Relaxed structures from a DFT study of these cases:
- an In vacancy with added H near the interface of amorphous Al2O3 on amorphous In3GaZn2O8
- an In vacancy near the interface of amorphous Al2O3 on amorphous In3GaZn2O8

They can include metastable forms and reference structures, such as a clean host or a free molecule. Learned potentials proposed many of the starting structures, and made any amorphous part.

A periodic cell (Al52Ga10HIn29O158Zn20, charge +2, net moment 2 μB), relaxed in r2SCAN:
270
Lattice="11 0 0 0 11 0 0 0 26.1985" pbc="T T T"
O 0.328 10.074 0.22
O 7.539 9.482 0.256
In 8.251 3.521 0.403
O 5.551 7.162 0.636
In 2.558 3.769 0.651
Zn 6.929 0.245 0.809
Zn 3.588 0.356 0.77
O 9.213 5.193 1.03
Ga 5.736 5.275 1.065
In 3.477 7.468 1.119
In 9.403 9.133 1.071
O 5.979 3.206 1.171
O 1.328 7.746 1.173
O 3.858 5.232 1.442
In 0.078 6.054 1.399
Zn 0.063 2.432 1.627
O 9.196 2.249 1.722
O 3.275 9.697 1.749
O 3.305 2.051 1.918
Zn 1.339 9.725 1.963
O 1.048 3.988 2.278
O 5.862 0.124 2.447
O 9.443 7.516 2.404
O 0.872 0.805 2.583
O 8.859 10.545 2.568
Zn 8.451 5.758 2.724
In 5.335 2.138 2.81
O 6.516 5.644 2.792
O 3.951 7.292 3.192
Zn 4.124 5.206 3.434
Ga 10.325 0.111 3.516
Ga 2.355 1.555 3.467
Zn 8.892 2.753 3.533
O 0.577 6.533 3.614
O 0.248 9.458 3.64
In 4.282 9.492 3.573
O 7.178 2.004 3.952
O 9.451 4.528 4.027
Ga 10.206 7.76 4.098
In 7.266 10.712 4.116
O 4.71 3.541 4.241
O 3.593 0.422 4.293
In 0.658 4.471 4.311
Zn 2.315 7.152 4.293
O 6.125 8.965 4.296
O 10.069 1.522 4.637
In 6.393 6.911 4.581
O 2.654 5.314 4.839
O 1.791 2.602 4.884
O 8.536 7.135 4.996
O 2.916 8.773 5.226
Zn 1.152 9.533 5.398
O 8.871 10.164 5.504
In 6.332 2.92 5.634
O 6.85 5.016 5.754
O 10.853 8.107 5.89
O 6.437 0.571 6.019
In 8.973 5.055 6.046
Zn 4.36 0.538 6.058
In 3.17 3.893 6.179
O 0.128 4.861 6.33
O 5.099 6.902 6.251
In 9.059 1.034 6.423
Zn 1.125 1.636 6.448
O 4.542 2.398 6.661
O 8.186 3.01 6.784
In 8.896 8.435 6.793
O 1.047 10.737 6.877
Zn 0.416 6.599 7.069
In 3.886 8.296 7.093
O 10.554 2.159 7.403
Zn 5.813 5.503 7.359
O 9.38 6.472 7.645
O 4.312 10.333 7.619
O 2.086 2.795 7.721
O 1.785 7.822 7.872
O 7.157 8.789 7.857
In 6.429 10.805 8.025
O 4.133 4.714 8.098
Ga 0.941 9.516 8.242
O 8.374 0.603 8.363
In 3.994 2.587 8.739
O 10.175 9.214 8.788
In 7.758 2.822 8.872
O 5.958 1.74 8.956
O 6.776 4.948 9.002
In 0.397 3.103 9.096
Zn 8.66 5.622 9.209
O 4.422 7.994 9.162
O 9.451 3.879 9.688
In 6.541 8.125 9.713
Zn 2.274 7.5 9.821
O 1.863 9.669 9.855
In 4.006 10.057 9.932
In 9.28 0.086 10.138
O 3.366 1.078 10.052
In 4.708 5.316 10.123
O 10.915 1.318 10.181
O 6.13 10.138 10.21
O 8.476 7.245 10.341
Ga 10.148 8.081 10.305
O 1.896 3.695 10.375
Zn 1.558 0.494 10.606
O 0.471 6.893 10.57
O 4.666 3.318 10.745
O 7.978 1.69 10.864
Zn 5.968 1.685 10.95
O 3.14 6.322 11.016
O 6.022 6.684 11.239
O 9.882 9.561 11.486
Ga 3.056 2.741 11.593
In 1.471 5.314 11.789
In 9.229 2.975 11.855
H 5.385 7.078 11.886
Zn 7.93 6.375 12.032
O 3.777 9.707 12.088
O 2.087 1.293 12.31
O 10.876 3.994 12.385
O 7.954 4.572 12.546
O 5.32 1.367 12.731
O 2.88 4.05 12.881
Zn 5.179 10.499 13.036
O 9.999 1.396 13.244
O 8.405 7.834 13.27
Ga 9.832 9.078 13.268
O 5.094 7.626 13.423
In 2.324 9.541 13.473
Ga 0.816 1.478 13.581
O 0.56 8.391 13.655
O 0.908 5.714 13.951
O 3.902 7.518 13.976
Al 10.977 4.259 14.11
Ga 5.909 2.217 14.212
O 5.725 4.043 14.276
Al 7.582 4.314 14.255
Zn 3.864 4.56 14.329
O 7.728 2.498 14.443
O 1.256 10.962 14.545
O 6.224 10.236 14.607
O 0.889 2.897 14.736
In 6.989 8.281 14.678
O 9.398 9.972 14.82
O 9.426 4.586 14.921
Al 0.683 7.12 14.9
In 9.148 1.121 15.188
O 7.292 5.838 15.334
O 2.99 9.298 15.525
O 10.134 7.292 15.771
O 5.239 1.554 15.854
O 4.032 5.776 15.912
Al 8.982 5.957 15.984
Al 3.646 7.645 16.003
O 1.922 6.894 16.103
O 5.565 7.661 16.101
Al 6.1 0.013 16.217
Al 1.807 10.498 16.219
O 2.993 3.525 16.281
Al 9.719 9 16.296
Al 5.759 5.824 16.432
Al 1.22 2.644 16.501
O 8.04 8.493 16.633
O 7.767 0.403 16.711
O 10.368 2.06 16.683
Al 2.333 5.187 16.673
O 2.049 1.125 16.826
Al 4.521 2.845 16.931
O 0.271 9.697 16.905
O 0.613 4.333 17.001
O 5.743 4.151 17.201
Al 9.764 3.547 17.445
O 5.459 9.849 17.387
O 8.868 5.119 17.512
Al 6.536 8.279 17.56
O 8.027 2.855 17.852
O 3.778 7.782 17.889
O 6.62 6.379 18.002
O 2.577 10.232 18.126
Al 7.25 4.425 18.151
Al 7.885 1.183 18.316
O 4.206 2.001 18.419
O 2.507 5.33 18.424
Al 4.079 9.427 18.404
Al 0.804 9.618 18.649
Al 2.524 1.119 18.677
O 1.413 2.58 18.744
Al 2.668 6.965 18.997
Al 1.094 4.378 19.101
O 6.458 0.58 19.172
O 10.194 3.489 19.209
O 1.295 8.011 19.167
O 9.321 0.855 19.32
O 6.801 8.546 19.288
O 10.119 9.098 19.257
O 0.013 5.76 19.448
O 0.806 0.211 19.523
Al 10.878 1.836 19.521
Al 7.193 6.8 19.732
O 7.496 4.744 19.894
Al 10.637 7.45 19.926
Al 5.062 1.549 19.958
Al 9.42 5.044 19.998
O 8.904 6.817 20.056
O 4.507 9.369 20.163
Al 6.357 10.007 20.337
Al 9.443 10.349 20.267
O 3.339 0.872 20.362
O 3.409 6.787 20.571
O 1.825 4.313 20.892
O 5.903 6.398 20.895
O 5.883 2.848 20.959
O 7.95 10.237 21.101
O 0.436 1.904 21.249
Al 6.097 4.643 21.35
Al 4.804 7.773 21.339
O 5.538 0.387 21.396
Al 0.939 0.192 21.456
O 2.062 9.832 21.546
Al 3.771 10.504 21.498
O 0.131 7.439 21.634
O 9.823 4.64 21.663
Al 2.916 5.5 21.667
O 10.399 10.404 21.724
O 6.146 8.809 21.983
Al 1.347 3.098 22.09
O 4.335 4.58 22.223
Al 6.475 1.699 22.309
Al 1.677 8.165 22.409
Al 0.088 5.768 22.557
O 3.595 8.283 22.603
O 8.14 2.29 22.695
Al 7.534 9.585 22.69
O 7.156 4.856 22.842
O 1.862 6.31 22.822
O 2.74 2.407 22.997
Al 8.784 4.079 22.988
O 0.63 4.049 23.341
O 3.954 10.919 23.307
O 0.981 0.424 23.425
Al 10.432 10.012 23.432
Al 4.108 3.4 23.528
O 8.961 8.906 23.489
O 7.003 0.094 23.59
O 5.558 2.395 23.696
O 9.805 5.892 23.802
Al 2.614 0.858 23.883
O 0.722 8.816 23.872
O 4.976 6.443 24.078
Al 6.52 5.764 24.249
Al 4.109 7.908 24.232
Al 8.498 1.487 24.268
Al 9.219 7.384 24.441
Al 5.38 10.806 24.369
O 9.804 0.323 24.576
O 9.315 3.357 24.609
O 5.351 9.1 24.834
O 7.521 7.118 24.858
Al 0.044 3.855 24.97
O 3.977 3.394 25.31
Al 0.496 0.613 25.374
O 2.786 8.046 25.365
O 2.314 0.613 25.559
Al 5.662 2.6 25.606
O 6.559 4.602 25.586
Al 0.995 8.414 25.636
O 7.432 1.79 25.671
O 5.161 0.773 25.847
O 10.243 7.764 25.822
Al 6.517 8.215 25.842
O 0.436 2.337 25.868
O 0.99 4.963 25.973

A periodic cell (Al52Ga10HIn29O158Zn20), relaxed in r2SCAN:
270
Lattice="11 0 0 0 11 0 0 0 26.1985" pbc="T T T"
O 0.332 10.077 0.212
O 7.539 9.48 0.253
In 8.235 3.526 0.391
O 5.536 7.157 0.613
In 2.544 3.752 0.657
Zn 6.946 0.247 0.835
Zn 3.584 0.353 0.781
O 9.215 5.197 0.997
Ga 5.721 5.269 1.058
In 3.465 7.468 1.117
In 9.4 9.133 1.092
O 5.957 3.195 1.159
O 1.318 7.741 1.165
O 3.844 5.225 1.427
In 0.085 6.034 1.417
Zn 0.039 2.401 1.646
O 9.165 2.254 1.706
O 3.266 9.691 1.75
O 3.279 2.044 1.92
Zn 1.329 9.748 1.971
O 1.022 3.976 2.272
O 5.85 0.132 2.439
O 9.449 7.501 2.397
O 0.85 0.789 2.604
O 8.847 10.55 2.571
Zn 8.451 5.749 2.705
In 5.316 2.136 2.815
O 6.521 5.647 2.759
O 3.951 7.28 3.17
Zn 4.125 5.21 3.433
Ga 2.333 1.552 3.489
Zn 8.861 2.77 3.521
Ga 10.291 0.092 3.583
O 0.578 6.516 3.604
O 0.234 9.446 3.631
In 4.287 9.487 3.578
O 7.157 2.01 3.947
O 9.438 4.543 4.012
Ga 10.208 7.74 4.102
O 4.713 3.553 4.221
O 6.156 8.957 4.229
In 7.257 10.74 4.154
O 3.587 0.419 4.285
In 0.65 4.443 4.325
Zn 2.317 7.137 4.287
O 10.049 1.576 4.603
In 6.411 6.914 4.577
O 2.649 5.306 4.829
O 1.785 2.603 4.897
O 8.545 7.169 4.994
O 2.94 8.746 5.198
Zn 1.177 9.514 5.377
O 8.921 10.242 5.498
In 6.319 2.926 5.641
O 6.855 5.041 5.709
O 10.863 8.114 5.881
O 6.373 0.545 5.999
Zn 4.317 0.549 6.08
In 8.963 5.053 6.054
In 3.165 3.933 6.217
O 5.105 6.918 6.227
O 0.108 4.875 6.315
In 9.146 1.122 6.467
Zn 1.201 1.612 6.526
O 4.538 2.419 6.656
O 8.136 3.025 6.781
In 8.914 8.478 6.79
O 1.255 10.684 6.856
Zn 0.404 6.602 7.079
In 3.883 8.283 7.095
Zn 5.847 5.529 7.35
O 10.641 1.951 7.546
O 9.383 6.498 7.636
O 4.318 10.309 7.612
O 2.131 2.874 7.736
O 7.17 8.798 7.849
O 1.786 7.813 7.875
In 6.419 10.818 8.022
O 4.165 4.768 8.098
Ga 0.975 9.536 8.235
O 8.344 0.604 8.36
In 3.993 2.631 8.76
O 10.193 9.256 8.768
In 7.752 2.853 8.877
O 5.95 1.771 8.964
O 6.805 4.981 8.991
In 0.404 3.056 9.087
Zn 8.687 5.639 9.213
O 4.441 7.962 9.153
O 9.462 3.893 9.68
In 6.545 8.131 9.72
Zn 2.232 7.539 9.833
O 1.844 9.678 9.872
In 3.998 10.061 9.92
O 3.354 1.058 9.973
In 9.31 0.129 10.11
In 4.68 5.41 10.111
O 6.12 10.141 10.187
O 8.478 7.27 10.331
Ga 10.13 8.129 10.298
O 10.894 1.388 10.401
O 1.866 3.768 10.375
O 0.43 6.923 10.573
Zn 1.595 0.541 10.664
O 4.64 3.386 10.75
O 7.97 1.709 10.86
Zn 5.951 1.719 10.954
O 3.097 6.38 11.028
O 6.033 6.694 11.261
O 9.866 9.584 11.489
Ga 3.033 2.909 11.643
In 9.306 2.939 11.812
In 1.412 5.371 11.797
Zn 7.936 6.37 12.021
H 5.476 7.101 12.022
O 3.728 9.801 12.058
O 2.135 1.442 12.314
O 10.902 3.986 12.407
O 8.04 4.572 12.551
O 5.329 1.387 12.727
O 2.904 4.229 12.909
Zn 5.16 10.505 13.032
O 10.031 1.414 13.297
O 8.429 7.819 13.289
Ga 9.845 9.075 13.269
O 5.179 7.705 13.363
In 2.45 9.271 13.518
Ga 0.87 1.431 13.601
O 0.554 8.344 13.687
Zn 4.069 5.163 13.994
O 0.855 5.698 13.978
O 3.864 7.358 13.958
Al 10.984 4.212 14.134
Ga 5.839 2.304 14.194
O 5.734 4.142 14.195
Al 7.606 4.316 14.241
O 7.673 2.514 14.479
O 1.369 10.876 14.455
In 6.9 8.259 14.6
O 6.231 10.259 14.594
O 0.905 2.859 14.767
O 9.435 9.991 14.815
Al 0.659 7.084 14.94
O 9.442 4.54 14.982
In 9.123 1.14 15.184
O 7.309 5.807 15.365
O 3.023 9.263 15.594
O 5.219 1.577 15.835
O 10.129 7.272 15.823
O 4.05 5.727 15.972
Al 8.982 5.936 16.012
Al 3.667 7.594 15.972
O 1.936 6.849 16.1
O 5.567 7.631 16.108
Al 6.09 0.028 16.186
Al 1.8 10.464 16.158
Al 9.704 8.996 16.274
O 2.939 3.465 16.409
Al 5.771 5.795 16.448
Al 1.232 2.62 16.532
O 8.025 8.505 16.599
O 7.751 0.408 16.71
O 10.36 2.03 16.71
Al 2.384 5.145 16.663
O 2.013 1.064 16.831
Al 4.5 2.835 16.935
O 0.277 9.673 16.89
O 0.584 4.306 17.049
O 5.747 4.121 17.222
Al 9.775 3.54 17.437
O 5.462 9.857 17.373
Al 6.542 8.285 17.53
O 8.873 5.113 17.556
O 8.033 2.845 17.864
O 3.789 7.76 17.894
O 6.628 6.361 18.01
Al 7.252 4.405 18.16
O 2.58 10.216 18.182
Al 7.883 1.174 18.311
O 4.209 1.948 18.415
O 2.497 5.32 18.428
Al 4.084 9.407 18.38
Al 0.81 9.603 18.631
Al 2.522 1.083 18.669
O 1.41 2.545 18.754
Al 2.665 6.954 18.982
Al 1.075 4.362 19.061
O 6.464 0.569 19.186
O 10.191 3.472 19.22
O 1.286 7.992 19.162
O 9.31 0.843 19.326
O 6.8 8.542 19.27
O 10.116 9.082 19.251
O 0.78 0.184 19.534
Al 10.871 1.819 19.515
O 0.006 5.747 19.457
Al 7.187 6.799 19.719
O 7.486 4.721 19.909
Al 10.633 7.437 19.917
Al 5.053 1.528 19.956
Al 9.413 5.03 19.986
O 8.895 6.805 20.06
O 4.512 9.36 20.159
Al 6.358 9.997 20.322
Al 9.448 10.335 20.261
O 3.324 0.867 20.383
O 3.399 6.781 20.567
O 1.815 4.299 20.886
O 5.897 6.391 20.886
O 5.869 2.834 20.958
O 7.951 10.216 21.095
O 0.424 1.887 21.253
Al 6.097 4.635 21.335
Al 4.797 7.766 21.326
Al 0.935 0.177 21.442
O 5.534 0.37 21.399
O 2.056 9.817 21.549
Al 3.765 10.488 21.494
Al 2.906 5.486 21.649
O 0.125 7.43 21.631
O 9.808 4.635 21.663
O 10.395 10.392 21.727
O 6.145 8.79 21.983
Al 1.338 3.088 22.081
O 4.327 4.571 22.213
Al 6.461 1.688 22.302
Al 1.671 8.152 22.404
Al 0.081 5.758 22.55
O 3.593 8.275 22.599
O 8.127 2.275 22.688
Al 7.53 9.573 22.683
O 7.148 4.845 22.838
O 1.858 6.297 22.813
O 2.731 2.399 22.995
Al 8.769 4.055 22.974
O 0.62 4.036 23.337
O 3.947 10.908 23.307
O 0.976 0.409 23.432
Al 10.432 10.006 23.434
Al 4.099 3.394 23.521
O 8.957 8.902 23.487
O 7 0.083 23.587
O 5.548 2.384 23.691
O 9.815 5.896 23.808
Al 2.61 0.851 23.882
O 0.716 8.802 23.87
O 4.969 6.433 24.066
Al 6.515 5.76 24.243
Al 4.107 7.899 24.227
Al 8.483 1.471 24.264
Al 9.217 7.384 24.444
Al 5.375 10.797 24.369
O 9.796 0.319 24.572
O 9.304 3.352 24.595
O 7.515 7.115 24.849
O 5.351 9.091 24.826
Al 0.032 3.855 24.969
O 3.966 3.386 25.302
Al 0.492 0.614 25.372
O 2.782 8.045 25.358
O 2.312 0.627 25.561
Al 5.645 2.583 25.606
O 6.551 4.601 25.579
Al 0.986 8.413 25.638
O 7.42 1.783 25.663
O 5.15 0.763 25.841
O 10.229 7.782 25.821
Al 6.516 8.213 25.841
O 0.415 2.335 25.872
O 0.99 4.957 25.967

A periodic cell (Al52Ga10HIn29O158Zn20, charge +1, net moment 1 μB), relaxed in r2SCAN:
270
Lattice="11 0 0 0 11 0 0 0 26.1985" pbc="T T T"
O 7.533 9.491 0.239
O 0.321 10.077 0.207
In 8.222 3.54 0.401
O 5.521 7.161 0.607
In 2.54 3.754 0.662
Zn 6.971 0.267 0.832
Zn 3.591 0.361 0.783
O 9.213 5.2 1.002
Ga 5.708 5.274 1.06
In 3.452 7.47 1.116
In 9.395 9.134 1.065
O 5.956 3.208 1.164
O 1.308 7.748 1.161
O 3.833 5.23 1.435
In 0.081 6.04 1.415
Zn 0.033 2.409 1.646
O 9.16 2.256 1.702
O 3.26 9.696 1.741
O 3.272 2.053 1.924
Zn 1.325 9.743 1.962
O 1.018 3.975 2.279
O 5.85 0.153 2.421
O 9.442 7.509 2.375
O 8.83 10.566 2.529
O 0.851 0.787 2.589
Zn 8.446 5.761 2.705
In 5.303 2.148 2.816
O 6.516 5.651 2.755
O 3.925 7.285 3.174
Zn 4.083 5.214 3.439
Ga 10.279 0.091 3.534
Ga 2.323 1.554 3.488
Zn 8.843 2.773 3.512
O 0.566 6.517 3.601
O 0.215 9.445 3.614
In 4.257 9.487 3.574
O 7.141 2.019 3.958
O 9.422 4.538 4.015
Ga 10.197 7.744 4.077
In 7.238 10.741 4.116
O 4.694 3.564 4.231
O 6.134 8.969 4.205
O 3.603 0.437 4.271
In 0.632 4.445 4.325
Zn 2.303 7.139 4.31
In 6.377 6.925 4.536
O 10.057 1.571 4.574
O 2.616 5.297 4.84
O 1.762 2.59 4.908
O 8.523 7.149 4.952
O 2.876 8.792 5.186
Zn 1.111 9.537 5.381
O 8.919 10.211 5.428
In 6.304 2.953 5.642
O 6.828 5.068 5.74
O 10.831 8.1 5.872
O 6.405 0.524 6.008
In 8.947 5.053 6.046
Zn 4.349 0.538 6.053
O 4.961 6.944 6.096
In 3.143 3.897 6.205
O 0.096 4.863 6.325
In 9.143 1.068 6.391
Zn 1.124 1.623 6.531
O 4.54 2.394 6.643
In 8.878 8.443 6.73
O 8.116 3.001 6.759
O 1.095 10.697 6.877
Zn 0.38 6.595 7.075
In 3.829 8.321 7.07
Zn 5.729 5.635 7.269
O 10.533 2.057 7.531
O 9.356 6.481 7.632
O 4.289 10.342 7.621
O 2.138 2.8 7.75
O 7.126 8.752 7.738
O 1.751 7.811 7.872
In 6.429 10.752 8.007
O 4.169 4.719 8.077
O 8.423 0.454 8.326
Ga 0.955 9.514 8.252
In 4.064 2.614 8.726
In 8.027 2.536 8.81
O 6.061 1.783 8.942
O 10.202 9.218 8.852
O 6.592 5.786 8.996
In 0.422 3.071 9.07
O 4.333 7.971 9.133
Zn 8.597 5.637 9.194
In 6.537 7.946 9.58
O 9.38 3.902 9.675
Zn 2.304 7.507 9.821
O 1.885 9.721 9.853
In 4.034 10.057 9.927
In 9.38 0.002 10.126
O 3.43 1.125 10.085
In 4.706 5.43 10.113
O 6.145 10.012 10.105
O 10.895 1.38 10.345
Ga 10.18 8.047 10.348
O 1.883 3.703 10.385
O 8.529 7.231 10.392
Zn 1.587 0.534 10.612
O 0.524 6.887 10.586
O 4.714 3.4 10.718
O 8.045 1.607 10.862
Zn 6.03 1.807 10.935
O 3.147 6.354 11.078
O 6.014 6.758 11.369
O 9.951 9.531 11.537
Ga 3.095 2.749 11.554
In 9.285 2.94 11.827
In 1.486 5.308 11.797
Zn 7.902 6.37 12.047
H 5.381 7.182 11.989
O 3.786 9.74 12.092
O 2.132 1.31 12.328
O 10.873 4.033 12.4
O 7.978 4.542 12.544
O 5.393 1.395 12.707
O 2.901 4.033 12.874
Zn 5.201 10.533 13.013
O 10.023 1.418 13.283
O 8.44 7.8 13.331
Ga 9.856 9.051 13.304
O 5.053 7.726 13.474
In 2.346 9.529 13.486
Ga 0.848 1.484 13.581
O 0.587 8.377 13.703
O 0.952 5.694 14.01
O 3.863 7.567 14.017
Al 10.987 4.258 14.124
Ga 5.924 2.226 14.22
O 5.741 4.051 14.287
Al 7.606 4.308 14.253
Zn 3.887 4.588 14.296
O 7.736 2.501 14.491
O 1.272 10.961 14.547
O 6.229 10.249 14.606
In 6.995 8.295 14.684
O 0.899 2.897 14.751
O 9.41 9.97 14.842
O 9.441 4.588 14.943
Al 0.701 7.108 14.94
In 9.165 1.12 15.2
O 7.3 5.831 15.343
O 3 9.31 15.561
O 10.149 7.288 15.809
O 5.237 1.556 15.855
O 4.036 5.773 15.908
Al 8.985 5.961 15.995
Al 3.65 7.649 16.023
O 5.57 7.657 16.109
Al 6.105 0.016 16.218
O 1.933 6.902 16.152
Al 1.806 10.502 16.223
O 2.991 3.521 16.305
Al 9.725 8.998 16.315
Al 5.765 5.817 16.426
Al 1.227 2.646 16.512
O 8.044 8.491 16.647
O 7.77 0.402 16.72
O 10.377 2.059 16.704
Al 2.346 5.184 16.68
O 2.049 1.123 16.842
Al 4.521 2.842 16.937
O 0.276 9.704 16.92
O 0.618 4.333 17.023
O 5.741 4.149 17.21
Al 9.765 3.55 17.447
O 5.463 9.851 17.389
O 8.87 5.122 17.526
Al 6.536 8.276 17.564
O 8.027 2.857 17.858
O 3.792 7.783 17.906
O 6.621 6.375 18.006
Al 7.249 4.426 18.155
O 2.581 10.236 18.15
Al 7.884 1.185 18.32
O 4.209 1.995 18.425
O 2.517 5.33 18.435
Al 4.085 9.432 18.408
Al 2.525 1.12 18.689
Al 0.811 9.623 18.661
O 1.417 2.581 18.761
Al 2.67 6.966 19.002
Al 1.092 4.381 19.096
O 6.458 0.58 19.177
O 10.193 3.492 19.213
O 1.296 8.012 19.173
O 9.318 0.859 19.326
O 6.798 8.544 19.292
O 10.121 9.101 19.263
O 0.012 5.765 19.444
O 0.801 0.216 19.533
Al 10.876 1.84 19.525
Al 7.19 6.798 19.735
O 7.493 4.744 19.899
Al 10.636 7.452 19.925
Al 5.061 1.547 19.966
Al 9.419 5.046 19.994
O 8.902 6.818 20.056
O 4.507 9.373 20.168
Al 6.354 10.006 20.34
Al 9.442 10.352 20.271
O 3.336 0.877 20.374
O 3.404 6.791 20.58
O 1.812 4.322 20.899
O 5.897 6.397 20.894
O 5.883 2.847 20.962
O 7.947 10.236 21.101
O 0.425 1.91 21.256
Al 4.802 7.772 21.348
O 5.536 0.386 21.398
Al 6.093 4.642 21.351
Al 0.934 0.2 21.466
O 2.052 9.836 21.541
Al 3.765 10.501 21.504
O 0.127 7.44 21.634
O 9.824 4.643 21.658
Al 2.91 5.503 21.671
O 10.394 10.41 21.729
O 6.146 8.806 21.984
Al 1.334 3.106 22.096
O 4.327 4.576 22.217
Al 6.474 1.696 22.317
Al 1.671 8.173 22.409
Al 0.082 5.772 22.558
O 3.588 8.302 22.601
O 8.136 2.301 22.695
Al 7.525 9.593 22.693
O 7.15 4.864 22.841
O 1.857 6.316 22.826
O 2.729 2.415 22.998
Al 8.783 4.099 22.991
O 0.618 4.056 23.35
O 3.947 10.928 23.308
O 0.981 0.431 23.426
Al 10.422 10.017 23.437
Al 4.1 3.404 23.529
O 8.952 8.913 23.486
O 6.989 0.101 23.582
O 5.549 2.401 23.693
O 9.778 5.896 23.786
Al 2.613 0.868 23.89
O 0.715 8.824 23.866
O 4.964 6.453 24.037
Al 6.505 5.773 24.243
Al 4.1 7.915 24.23
Al 8.508 1.517 24.273
Al 9.2 7.388 24.436
Al 5.373 10.812 24.374
O 9.8 0.335 24.572
O 9.31 3.362 24.607
O 5.34 9.105 24.828
O 7.503 7.127 24.852
Al 0.038 3.853 24.983
O 3.961 3.395 25.307
Al 0.494 0.617 25.378
O 2.772 8.046 25.355
O 2.311 0.622 25.564
Al 5.644 2.595 25.607
O 6.538 4.612 25.577
Al 0.981 8.416 25.632
O 7.423 1.799 25.662
O 5.148 0.781 25.841
O 10.23 7.777 25.802
Al 6.504 8.225 25.844
O 0.424 2.337 25.877
O 0.988 4.964 25.974
